Relaxed point defects in H2C5Si5 (P-3m1)

Each is one defect in a periodic cell, named by the atoms that it adds and removes. Nearby atoms may have rearranged, and its site needn't be the most stable one. Unless it was free, the lattice is the bulk crystal's, which may come from another functional.

One interstitial C atom (C91H36Si90, charge -1, atomic moments summing to 0.5 μB), loosely relaxed in r2SCAN+rVV10:
217
Lattice="9.2417 0 0 4.6209 8.0036 0 0 0 29.9141" pbc="T T T"
H 8.611 0.747 0.036
H 3.034 1.754 0.912
H 6.102 1.817 0.95
H 4.588 4.433 0.922
H 7.642 4.409 0.916
H 10.736 4.425 0.913
H 6.096 7.081 0.915
H 9.201 7.088 0.917
H 12.301 7.031 0.956
C 3.03 1.748 2.018
C 6.107 1.76 2.049
C 9.194 1.752 2.008
C 4.573 4.422 2.028
C 7.654 4.419 2.022
C 10.728 4.42 2.019
C 6.11 7.09 2.022
C 9.195 7.089 2.023
C 12.273 7.08 2.056
Si 1.437 0.898 2.564
Si 4.572 0.87 2.606
Si 7.709 0.898 2.579
Si 3.027 3.53 2.593
Si 6.12 3.535 2.614
Si 9.195 3.467 2.562
Si 4.576 6.205 2.615
Si 7.651 6.199 2.599
Si 10.738 6.195 2.612
C 1.504 0.858 4.49
C 4.572 0.862 4.495
C 7.645 0.86 4.497
C 3.032 3.532 4.486
C 6.115 3.537 4.499
C 9.194 3.546 4.489
C 4.578 6.2 4.501
C 7.655 6.202 4.49
C 10.73 6.199 4.499
Si 4.576 2.645 5.104
Si 7.666 2.643 5.1
Si 10.728 2.641 5.094
Si 6.12 5.316 5.111
Si 9.195 5.308 5.108
Si 12.277 5.313 5.105
Si 7.652 7.982 5.107
Si 10.739 7.983 5.108
Si 13.82 7.991 5.1
C 4.577 2.647 6.998
C 7.659 2.648 6.999
C 10.74 2.647 6.996
C 6.12 5.316 7.003
C 9.198 5.318 7.005
C 12.279 5.314 6.999
C 7.661 7.981 7.004
C 10.736 7.981 7.004
C 13.821 7.983 6.999
Si 3.039 1.759 7.61
Si 6.122 1.76 7.61
Si 9.202 1.76 7.61
Si 4.581 4.428 7.611
Si 7.662 4.427 7.613
Si 10.74 4.427 7.611
Si 6.121 7.097 7.613
Si 9.201 7.095 7.617
Si 12.282 7.097 7.61
C 3.043 1.762 9.504
C 6.123 1.762 9.503
C 9.205 1.762 9.504
C 4.584 4.43 9.504
C 7.664 4.43 9.506
C 10.745 4.43 9.504
C 6.124 7.098 9.506
C 9.204 7.098 9.51
C 12.285 7.097 9.503
Si 1.505 0.876 10.125
Si 4.586 0.875 10.127
Si 7.667 0.875 10.124
Si 3.046 3.543 10.125
Si 6.127 3.543 10.125
Si 9.207 3.543 10.126
Si 4.586 6.211 10.125
Si 7.666 6.211 10.128
Si 10.748 6.211 10.127
C 1.511 0.879 12.023
C 4.591 0.879 12.024
C 7.672 0.879 12.022
C 3.051 3.546 12.023
C 6.131 3.547 12.023
C 9.212 3.546 12.023
C 4.591 6.214 12.023
C 7.671 6.214 12.026
C 10.752 6.214 12.025
Si 3.048 1.766 12.627
Si 6.129 1.766 12.626
Si 9.21 1.766 12.627
Si 4.589 4.434 12.627
Si 7.669 4.433 12.628
Si 10.75 4.433 12.627
Si 6.129 7.102 12.628
Si 9.21 7.102 12.628
Si 12.291 7.102 12.626
H 3.048 1.765 14.116
H 6.13 1.764 14.116
H 9.208 1.764 14.116
H 4.588 4.432 14.115
H 7.669 4.431 14.116
H 10.75 4.432 14.116
H 6.127 7.101 14.117
H 9.21 7.101 14.117
H 12.29 7.101 14.115
H 1.599 0.909 15.799
H 4.685 0.91 15.799
H 7.763 0.911 15.8
H 3.142 3.579 15.797
H 6.224 3.578 15.799
H 9.301 3.578 15.799
H 4.682 6.248 15.799
H 7.763 6.246 15.8
H 10.844 6.248 15.799
Si 1.6 0.909 17.284
Si 4.682 0.909 17.283
Si 7.762 0.909 17.285
Si 3.141 3.577 17.282
Si 6.222 3.577 17.284
Si 9.302 3.577 17.284
Si 4.682 6.245 17.284
Si 7.762 6.245 17.284
Si 10.843 6.245 17.284
C 3.139 1.796 17.895
C 6.219 1.796 17.898
C 9.3 1.796 17.898
C 4.679 4.464 17.896
C 7.76 4.464 17.899
C 10.84 4.464 17.896
C 6.22 7.132 17.898
C 9.3 7.132 17.898
C 12.381 7.132 17.898
Si 3.144 1.799 19.785
Si 6.225 1.799 19.788
Si 9.305 1.799 19.788
Si 4.684 4.467 19.786
Si 7.765 4.467 19.789
Si 10.845 4.467 19.785
Si 6.225 7.135 19.789
Si 9.305 7.135 19.788
Si 12.386 7.135 19.788
C 1.607 0.912 20.417
C 4.686 0.912 20.417
C 7.768 0.912 20.419
C 3.146 3.579 20.413
C 6.227 3.58 20.418
C 9.308 3.58 20.418
C 4.687 6.247 20.418
C 7.767 6.248 20.42
C 10.848 6.247 20.417
Si 1.611 0.914 22.302
Si 4.689 0.915 22.301
Si 7.771 0.915 22.303
Si 3.15 3.581 22.296
Si 6.23 3.583 22.303
Si 9.311 3.583 22.303
Si 4.69 6.249 22.302
Si 10.851 6.249 22.302
Si 7.771 6.251 22.306
C 0.073 0.027 22.92
C 3.153 0.028 22.927
C 6.231 0.027 22.92
C 1.614 2.696 22.92
C 4.69 2.696 22.92
C 7.773 2.697 22.922
C 3.152 5.358 22.916
C 6.233 5.363 22.927
C 9.314 5.363 22.927
Si 0.076 0.028 24.806
Si 3.155 0.03 24.816
Si 6.234 0.027 24.806
Si 1.616 2.697 24.807
Si 4.692 2.698 24.807
Si 7.776 2.699 24.809
Si 3.155 5.356 24.802
Si 6.236 5.365 24.817
Si 9.316 5.364 24.817
C 3.157 1.811 25.436
C 6.234 1.812 25.417
C 9.321 1.811 25.42
C 4.698 4.476 25.435
C 7.779 4.478 25.441
C 10.86 4.475 25.434
C 6.238 7.147 25.439
C 9.319 7.147 25.438
C 12.399 7.135 25.402
Si 3.157 1.814 27.329
Si 6.236 1.819 27.297
Si 9.327 1.818 27.304
Si 4.699 4.482 27.328
Si 7.784 4.478 27.336
Si 10.861 4.479 27.326
Si 9.323 7.149 27.33
Si 12.404 7.143 27.286
Si 6.239 7.153 27.333
C 1.619 0.93 27.909
C 4.706 0.93 27.904
C 7.785 0.936 27.859
C 3.163 3.595 27.91
C 6.241 3.592 27.905
C 9.328 3.592 27.907
C 4.699 6.265 27.896
C 7.784 6.263 27.912
C 10.87 6.263 27.895
H 4.697 0.945 29.008
H 1.593 0.955 29.014
H 9.328 3.545 29.012
H 3.155 3.591 29.015
H 6.238 3.567 29.009
H 4.673 6.271 29
H 7.78 6.262 29.017
H 10.887 6.252 28.998
C 7.743 0.673 29.292
H 6.791 0.442 29.759

One interstitial H atom (C90H37Si90, charge +1), loosely relaxed in r2SCAN+rVV10:
217
Lattice="9.2417 0 0 4.6209 8.0036 0 0 0 29.9141" pbc="T T T"
H 3.078 1.756 0.777
H 6.159 1.756 0.776
H 9.239 1.757 0.777
H 4.618 4.425 0.777
H 7.7 4.425 0.776
H 10.779 4.425 0.777
H 6.159 7.093 0.777
H 9.239 7.092 0.776
H 12.319 7.093 0.777
C 3.078 1.755 1.882
C 6.158 1.755 1.881
C 9.239 1.755 1.882
C 4.618 4.423 1.883
C 7.699 4.423 1.882
C 10.779 4.423 1.882
C 6.158 7.091 1.882
C 9.239 7.091 1.881
C 12.319 7.091 1.882
Si 1.541 0.869 2.46
Si 4.621 0.869 2.46
Si 7.702 0.869 2.46
Si 3.08 3.536 2.46
Si 6.162 3.536 2.46
Si 9.242 3.537 2.46
Si 4.621 6.205 2.46
Si 7.702 6.204 2.46
Si 10.782 6.204 2.46
C 1.545 0.872 4.354
C 4.625 0.872 4.353
C 7.706 0.872 4.354
C 3.085 3.54 4.354
C 6.166 3.539 4.353
C 9.246 3.54 4.354
C 4.625 6.208 4.354
C 7.706 6.207 4.353
C 10.787 6.208 4.353
Si 1.548 2.653 4.97
Si 4.629 2.653 4.97
Si 7.709 2.653 4.97
Si 3.088 5.321 4.97
Si 6.169 5.321 4.969
Si 9.25 5.322 4.97
Si 4.629 7.989 4.97
Si 7.71 7.989 4.97
Si 10.789 7.989 4.97
C 1.554 2.657 6.868
C 4.635 2.657 6.865
C 7.715 2.657 6.867
C 3.094 5.325 6.865
C 6.174 5.324 6.864
C 9.255 5.325 6.865
C 4.634 7.992 6.867
C 7.715 7.992 6.865
C 10.795 7.992 6.865
Si 3.1 1.77 7.476
Si 6.176 1.77 7.477
Si 9.259 1.77 7.474
Si 4.638 4.438 7.479
Si 7.718 4.441 7.477
Si 10.799 4.44 7.477
Si 6.18 7.103 7.476
Si 9.259 7.106 7.482
Si 12.338 7.105 7.477
C 3.109 1.775 9.372
C 6.181 1.776 9.375
C 9.266 1.774 9.386
C 4.644 4.442 9.372
C 7.722 4.445 9.374
C 10.808 4.445 9.374
C 6.186 7.104 9.372
C 9.266 7.11 9.377
C 12.345 7.106 9.374
Si 1.587 0.875 9.967
Si 4.648 0.885 10.004
Si 7.711 0.877 9.971
Si 3.109 3.557 9.999
Si 6.185 3.557 9.999
Si 9.268 3.576 9.97
Si 4.648 6.22 9.998
Si 7.731 6.225 10.002
Si 10.807 6.225 10.004
C 1.588 0.883 11.892
C 4.656 0.892 11.902
C 7.727 0.886 11.905
C 3.114 3.56 11.895
C 6.194 3.562 11.895
C 9.276 3.572 11.904
C 4.655 6.226 11.894
C 7.737 6.229 11.9
C 10.815 6.23 11.902
Si 9.281 1.776 12.188
Si 3.124 1.79 12.517
Si 6.18 1.792 12.522
Si 4.652 4.447 12.516
Si 7.715 4.455 12.52
Si 10.83 4.454 12.522
Si 6.19 7.098 12.514
Si 9.274 7.117 12.526
Si 12.358 7.098 12.522
H 3.084 1.774 14.003
H 6.202 1.782 14.008
H 4.649 4.447 14.002
H 7.735 4.44 14.006
H 10.805 4.436 14.007
H 6.182 7.139 14
H 9.27 7.116 14.012
H 12.361 7.124 14.007
H 9.162 1.998 14.138
H 9.624 1.521 14.544
H 1.498 0.889 15.916
H 4.587 0.888 15.911
H 7.657 0.88 15.919
H 3.042 3.553 15.911
H 6.133 3.554 15.912
H 9.208 3.58 15.921
H 4.588 6.231 15.912
H 7.668 6.225 15.912
H 10.751 6.223 15.913
Si 1.504 0.888 17.423
Si 4.586 0.887 17.405
Si 7.662 0.886 17.414
Si 3.045 3.557 17.405
Si 6.127 3.556 17.405
Si 9.206 3.563 17.416
Si 4.585 6.223 17.406
Si 7.668 6.224 17.405
Si 10.748 6.224 17.406
C 3.043 1.776 18.01
C 6.122 1.776 18.012
C 9.202 1.778 18.009
C 4.584 4.443 18.009
C 7.662 4.445 18.014
C 10.746 4.444 18.014
C 6.124 7.111 18.01
C 9.205 7.111 18.011
C 12.285 7.11 18.013
Si 3.051 1.781 19.91
Si 6.13 1.781 19.91
Si 9.21 1.782 19.912
Si 4.591 4.448 19.908
Si 7.67 4.449 19.911
Si 10.752 4.449 19.911
Si 6.131 7.116 19.91
Si 9.212 7.116 19.909
Si 12.292 7.116 19.911
C 1.513 0.895 20.533
C 4.593 0.894 20.534
C 7.674 0.894 20.534
C 3.054 3.562 20.534
C 6.134 3.562 20.535
C 9.214 3.563 20.535
C 4.594 6.229 20.534
C 7.674 6.231 20.535
C 10.755 6.23 20.535
Si 1.52 0.899 22.422
Si 4.6 0.899 22.422
Si 7.681 0.899 22.423
Si 3.061 3.566 22.422
Si 6.14 3.566 22.422
Si 9.221 3.567 22.423
Si 4.601 6.234 22.422
Si 7.681 6.234 22.422
Si 10.761 6.234 22.422
C 3.063 0.013 23.043
C 6.144 0.012 23.043
C 9.225 0.012 23.043
C 4.604 2.68 23.043
C 7.684 2.68 23.043
C 10.765 2.68 23.043
C 6.144 5.348 23.043
C 9.224 5.348 23.043
C 12.305 5.348 23.043
Si 3.069 0.016 24.929
Si 6.149 0.016 24.929
Si 9.23 0.016 24.928
Si 4.609 2.684 24.929
Si 7.69 2.684 24.929
Si 10.77 2.684 24.929
Si 6.149 5.352 24.929
Si 9.23 5.352 24.929
Si 12.311 5.352 24.928
C 3.072 1.798 25.554
C 6.153 1.798 25.554
C 9.233 1.797 25.553
C 4.612 4.465 25.554
C 7.693 4.465 25.554
C 10.774 4.465 25.554
C 6.153 7.133 25.554
C 9.233 7.133 25.554
C 12.314 7.133 25.554
Si 3.076 1.801 27.437
Si 6.156 1.801 27.437
Si 9.237 1.801 27.437
Si 4.616 4.469 27.437
Si 7.697 4.469 27.437
Si 10.777 4.469 27.437
Si 6.156 7.137 27.437
Si 9.237 7.137 27.437
Si 12.318 7.137 27.437
C 1.539 0.915 28.025
C 4.619 0.915 28.025
C 7.7 0.915 28.025
C 3.079 3.582 28.025
C 6.16 3.582 28.025
C 9.24 3.582 28.025
C 4.619 6.25 28.025
C 7.7 6.25 28.025
C 10.781 6.25 28.025
H 1.538 0.913 29.129
H 4.619 0.914 29.129
H 7.7 0.913 29.129
H 3.079 3.582 29.129
H 6.159 3.581 29.129
H 9.24 3.581 29.129
H 4.619 6.249 29.129
H 7.699 6.249 29.129
H 10.781 6.249 29.129

Si in place of one C atom (C89H36Si91, charge +2), loosely relaxed in r2SCAN+rVV10:
216
Lattice="9.2417 0 0 4.6209 8.0036 0 0 0 29.9141" pbc="T T T"
H 3.076 1.773 0.855
H 6.155 1.775 0.855
H 9.233 1.773 0.855
H 4.617 4.439 0.855
H 7.691 4.438 0.855
H 10.775 4.445 0.858
H 6.154 7.105 0.855
H 9.239 7.105 0.858
H 12.313 7.106 0.859
C 3.072 1.77 1.96
C 6.152 1.77 1.961
C 9.232 1.77 1.96
C 4.612 4.438 1.96
C 7.691 4.437 1.96
C 10.772 4.439 1.963
C 6.152 7.105 1.96
C 9.233 7.105 1.963
C 12.313 7.106 1.964
Si 1.533 0.883 2.535
Si 4.615 0.883 2.539
Si 7.694 0.883 2.54
Si 3.074 3.552 2.538
Si 6.154 3.55 2.539
Si 9.234 3.552 2.539
Si 4.614 6.218 2.54
Si 7.695 6.218 2.539
Si 10.776 6.219 2.546
C 1.534 0.884 4.433
C 4.616 0.885 4.435
C 7.694 0.885 4.437
C 3.076 3.552 4.435
C 6.155 3.552 4.439
C 9.234 3.553 4.435
C 4.616 6.218 4.437
C 7.695 6.217 4.436
C 10.776 6.22 4.442
Si 10.778 2.668 5.042
Si 7.701 7.998 5.042
Si 13.857 7.999 5.043
Si 4.618 2.665 5.05
Si 7.698 2.665 5.051
Si 6.158 5.332 5.052
Si 9.238 5.332 5.058
Si 12.319 5.332 5.058
Si 10.778 8.001 5.059
C 10.78 2.668 6.944
C 7.702 8 6.945
C 13.859 8 6.947
C 6.159 0 6.958
C 4.625 2.669 6.955
C 7.693 2.671 6.957
C 3.08 5.332 6.958
C 6.16 5.325 6.958
C 9.238 5.332 6.957
Si 3.089 1.783 7.521
Si 9.234 1.785 7.523
Si 6.163 7.105 7.523
Si 6.161 1.776 7.584
Si 4.618 4.447 7.584
Si 7.704 4.448 7.585
Si 10.782 4.452 7.573
Si 9.247 7.11 7.574
Si 12.318 7.111 7.574
C 3.088 1.784 9.467
C 6.162 1.781 9.481
C 9.238 1.786 9.471
C 4.623 4.447 9.481
C 7.701 4.447 9.482
C 10.783 4.448 9.469
C 6.165 7.108 9.472
C 9.242 7.115 9.469
C 12.327 7.116 9.469
Si 1.544 0.893 9.729
Si 4.628 0.881 10.105
Si 7.702 0.882 10.106
Si 3.076 3.569 10.105
Si 6.165 3.56 10.13
Si 9.252 3.571 10.11
Si 4.615 6.229 10.107
Si 7.717 6.228 10.111
Si 10.787 6.229 10.102
C 4.622 0.886 11.974
C 7.712 0.89 11.975
C 3.077 3.563 11.976
C 9.253 3.564 11.988
C 4.626 6.235 11.978
C 7.71 6.233 11.989
C 10.789 6.231 12.004
C 6.168 3.564 12.059
Si 6.164 1.747 12.617
Si 10.786 4.442 12.604
Si 4.594 4.466 12.618
Si 7.734 4.465 12.626
Si 9.238 7.122 12.603
Si 12.335 7.122 12.601
Si 3.389 1.958 12.901
Si 8.933 1.962 12.905
Si 6.165 6.763 12.902
Si 1.54 0.89 13.79
H 6.161 1.6 14.088
H 4.118 2.373 14.122
H 8.195 2.366 14.122
H 10.791 4.401 14.091
H 4.466 4.535 14.089
H 7.859 4.537 14.095
H 6.151 5.914 14.125
H 9.207 7.146 14.09
H 12.365 7.141 14.087
H 1.558 0.904 15.307
H 4.614 0.874 15.817
H 7.702 0.876 15.816
H 3.064 3.56 15.817
H 6.16 3.556 15.802
H 9.249 3.565 15.818
H 4.61 6.23 15.816
H 7.712 6.226 15.818
H 10.78 6.224 15.823
Si 4.631 0.872 17.304
Si 7.682 0.873 17.303
Si 3.071 3.573 17.304
Si 6.156 3.553 17.295
Si 9.241 3.575 17.305
Si 4.597 6.215 17.303
Si 7.717 6.214 17.305
Si 10.778 6.222 17.313
Si 1.535 0.886 17.587
C 3.081 1.777 17.901
C 6.154 1.774 17.914
C 9.227 1.778 17.899
C 4.615 4.439 17.914
C 7.692 4.439 17.916
C 10.775 4.443 17.924
C 6.155 7.099 17.899
C 9.236 7.107 17.924
C 12.315 7.108 17.923
Si 3.09 1.784 19.847
Si 6.157 1.779 19.817
Si 9.225 1.784 19.847
Si 4.62 4.442 19.817
Si 7.694 4.442 19.818
Si 10.778 4.448 19.824
Si 6.158 7.096 19.847
Si 9.241 7.109 19.824
Si 12.317 7.11 19.823
C 1.539 0.889 20.431
C 4.622 0.888 20.441
C 7.698 0.889 20.441
C 3.08 3.559 20.441
C 6.159 3.556 20.44
C 9.239 3.559 20.441
C 4.619 6.222 20.441
C 7.701 6.222 20.441
C 10.781 6.225 20.447
Si 1.541 0.89 22.347
Si 4.623 0.891 22.343
Si 7.701 0.892 22.343
Si 3.083 3.559 22.343
Si 6.162 3.558 22.339
Si 9.241 3.559 22.343
Si 4.622 6.224 22.343
Si 7.702 6.224 22.344
Si 10.783 6.226 22.341
C 0.003 0.003 22.952
C 3.084 0.003 22.952
C 6.165 0.004 22.954
C 1.543 2.672 22.952
C 4.624 2.671 22.955
C 7.704 2.672 22.955
C 3.084 5.339 22.954
C 6.165 5.338 22.955
C 9.245 5.339 22.954
Si 0.005 0.004 24.85
Si 3.085 0.004 24.85
Si 6.166 0.005 24.85
Si 1.545 2.672 24.85
Si 4.626 2.672 24.85
Si 7.706 2.672 24.85
Si 3.086 5.34 24.85
Si 6.166 5.339 24.85
Si 9.246 5.34 24.85
C 3.088 1.785 25.469
C 6.168 1.785 25.47
C 9.249 1.785 25.469
C 4.628 4.453 25.47
C 7.709 4.453 25.47
C 10.789 4.452 25.468
C 6.168 7.12 25.469
C 9.249 7.121 25.468
C 12.329 7.121 25.468
Si 3.088 1.786 27.36
Si 6.169 1.786 27.361
Si 9.25 1.786 27.36
Si 4.629 4.453 27.361
Si 7.709 4.453 27.361
Si 10.79 4.453 27.36
Si 6.169 7.121 27.36
Si 9.249 7.122 27.36
Si 12.33 7.122 27.36
C 1.551 0.899 27.944
C 4.631 0.899 27.944
C 7.712 0.899 27.944
C 3.091 3.566 27.944
C 6.171 3.566 27.946
C 9.252 3.566 27.944
C 4.631 6.234 27.944
C 7.712 6.234 27.944
C 10.792 6.234 27.943
H 1.548 0.896 29.05
H 4.627 0.896 29.05
H 7.71 0.895 29.05
H 3.087 3.563 29.05
H 9.251 3.564 29.05
H 4.628 6.233 29.049
H 7.709 6.233 29.05
H 10.79 6.232 29.048
H 6.168 3.564 29.051

Si in place of one C atom (C89H36Si91, charge -2), relaxed in r2SCAN+rVV10:
216
Lattice="9.2417 0 0 4.6209 8.0036 0 0 0 29.9141" pbc="T T T"
H 3.076 1.773 0.774
H 6.155 1.767 0.771
H 9.237 1.774 0.774
H 4.611 4.442 0.771
H 7.702 4.443 0.771
H 10.777 4.442 0.776
H 6.157 7.107 0.774
H 9.239 7.107 0.776
H 12.313 7.105 0.775
C 3.074 1.77 1.878
C 6.153 1.769 1.874
C 9.234 1.771 1.878
C 4.612 4.438 1.875
C 7.695 4.439 1.875
C 10.775 4.438 1.88
C 6.154 7.106 1.878
C 9.235 7.106 1.88
C 12.314 7.105 1.879
Si 1.535 0.883 2.47
Si 4.616 0.883 2.471
Si 7.696 0.883 2.471
Si 3.076 3.551 2.471
Si 6.157 3.552 2.466
Si 9.236 3.552 2.472
Si 4.616 6.219 2.471
Si 7.696 6.219 2.471
Si 10.776 6.218 2.475
C 1.537 0.885 4.347
C 4.618 0.885 4.348
C 7.698 0.884 4.347
C 3.078 3.553 4.348
C 6.159 3.555 4.34
C 9.237 3.553 4.349
C 4.617 6.221 4.348
C 7.698 6.22 4.349
C 10.778 6.221 4.353
Si 6.161 0.001 4.988
Si 1.539 2.667 4.983
Si 4.624 2.668 4.984
Si 7.696 2.665 4.981
Si 3.082 5.334 4.988
Si 6.157 5.332 4.981
Si 9.239 5.334 4.987
Si 7.701 8.002 4.983
Si 13.861 8.002 4.983
C 0.002 0.003 6.858
C 3.082 0.003 6.856
C 6.162 0.002 6.863
C 1.542 2.671 6.855
C 4.624 2.669 6.856
C 7.7 2.668 6.855
C 3.083 5.337 6.863
C 6.16 5.335 6.854
C 9.24 5.336 6.864
Si 3.078 1.781 7.494
Si 6.164 1.787 7.492
Si 9.252 1.785 7.495
Si 4.628 4.447 7.494
Si 7.701 4.448 7.499
Si 10.785 4.45 7.494
Si 6.168 7.123 7.494
Si 9.243 7.119 7.493
Si 12.328 7.12 7.492
C 3.091 1.792 9.356
C 6.167 1.789 9.373
C 9.243 1.797 9.357
C 4.629 4.453 9.374
C 7.706 4.454 9.377
C 10.789 4.454 9.367
C 6.172 7.111 9.356
C 9.247 7.125 9.367
C 12.333 7.126 9.366
Si 1.545 0.895 10.044
Si 4.617 0.907 10.002
Si 7.723 0.909 10.003
Si 3.088 3.555 10.002
Si 6.17 3.568 10.027
Si 9.251 3.556 10.005
Si 4.642 6.242 10.003
Si 7.7 6.242 10.005
Si 10.792 6.237 10
C 4.641 0.894 11.864
C 7.706 0.898 11.864
C 3.088 3.585 11.866
C 9.256 3.585 11.876
C 4.623 6.236 11.866
C 7.725 6.235 11.876
C 10.794 6.24 11.893
C 6.175 3.573 11.954
Si 6.172 1.755 12.51
Si 10.792 4.448 12.486
Si 4.599 4.479 12.512
Si 7.742 4.478 12.521
Si 9.241 7.133 12.485
Si 12.343 7.133 12.481
Si 3.341 1.937 12.741
Si 9.003 1.939 12.74
Si 6.174 6.836 12.739
Si 1.55 0.901 13.645
H 4.117 2.384 13.941
H 8.221 2.379 13.941
H 6.165 5.939 13.939
H 6.17 1.613 13.982
H 10.797 4.446 13.978
H 4.473 4.549 13.984
H 7.865 4.548 13.992
H 9.243 7.14 13.977
H 12.343 7.135 13.974
H 1.535 0.866 15.888
H 4.602 0.859 15.918
H 7.702 0.862 15.917
H 3.062 3.53 15.918
H 6.153 3.532 15.905
H 9.246 3.534 15.916
H 4.609 6.202 15.916
H 7.703 6.204 15.915
H 10.774 6.197 15.92
Si 1.53 0.86 17.421
Si 4.608 0.861 17.406
Si 7.694 0.862 17.405
Si 3.069 3.527 17.406
Si 6.151 3.529 17.396
Si 9.234 3.528 17.403
Si 4.612 6.196 17.404
Si 7.692 6.197 17.403
Si 10.772 6.197 17.41
C 3.069 1.75 18.028
C 6.148 1.748 18.014
C 9.226 1.752 18.026
C 4.608 4.415 18.015
C 7.689 4.415 18.013
C 10.769 4.416 18.023
C 6.149 7.075 18.026
C 9.228 7.084 18.022
C 12.311 7.084 18.02
Si 3.075 1.761 19.923
Si 6.154 1.759 19.909
Si 9.23 1.76 19.918
Si 4.613 4.427 19.91
Si 7.692 4.426 19.909
Si 10.775 4.429 19.917
Si 6.152 7.09 19.914
Si 9.235 7.095 19.917
Si 12.314 7.095 19.914
C 1.534 0.873 20.542
C 4.617 0.871 20.541
C 7.695 0.871 20.542
C 3.075 3.544 20.542
C 6.155 3.541 20.538
C 9.235 3.544 20.543
C 4.613 6.209 20.542
C 7.697 6.209 20.542
C 10.777 6.21 20.541
Si 1.54 0.887 22.429
Si 4.615 0.883 22.422
Si 7.699 0.883 22.424
Si 3.075 3.552 22.424
Si 6.157 3.552 22.424
Si 9.242 3.555 22.428
Si 4.615 6.221 22.426
Si 7.702 6.223 22.428
Si 10.777 6.22 22.424
C -0.001 0 23.047
C 3.08 0 23.047
C 6.16 0.001 23.048
C 1.54 2.668 23.048
C 4.62 2.667 23.046
C 7.7 2.667 23.045
C 3.08 5.335 23.049
C 6.16 5.336 23.045
C 9.24 5.335 23.049
Si 3.078 0.009 24.925
Si 6.164 0.012 24.929
Si 9.245 0.011 24.927
Si 4.623 2.679 24.927
Si 7.704 2.679 24.926
Si 10.78 2.676 24.925
Si 6.163 5.347 24.926
Si 9.24 5.344 24.926
Si 12.325 5.347 24.929
C 3.085 1.794 25.555
C 6.165 1.794 25.555
C 9.245 1.793 25.557
C 4.624 4.461 25.555
C 7.704 4.461 25.556
C 10.786 4.461 25.556
C 6.164 7.128 25.557
C 9.246 7.13 25.556
C 12.325 7.129 25.556
Si 3.087 1.799 27.434
Si 6.166 1.798 27.433
Si 9.246 1.798 27.434
Si 4.625 4.466 27.433
Si 7.706 4.465 27.433
Si 10.788 4.467 27.434
Si 6.165 7.133 27.434
Si 9.248 7.135 27.434
Si 12.326 7.134 27.433
C 1.548 0.912 28.025
C 4.628 0.912 28.026
C 7.709 0.911 28.027
C 3.088 3.579 28.026
C 6.168 3.579 28.026
C 9.25 3.58 28.025
C 4.628 6.247 28.027
C 7.71 6.248 28.025
C 10.789 6.247 28.027
H 1.546 0.91 29.129
H 4.625 0.911 29.13
H 7.708 0.911 29.131
H 3.086 3.578 29.13
H 6.167 3.579 29.13
H 9.247 3.579 29.129
H 4.627 6.247 29.13
H 7.707 6.246 29.129
H 10.786 6.246 29.131
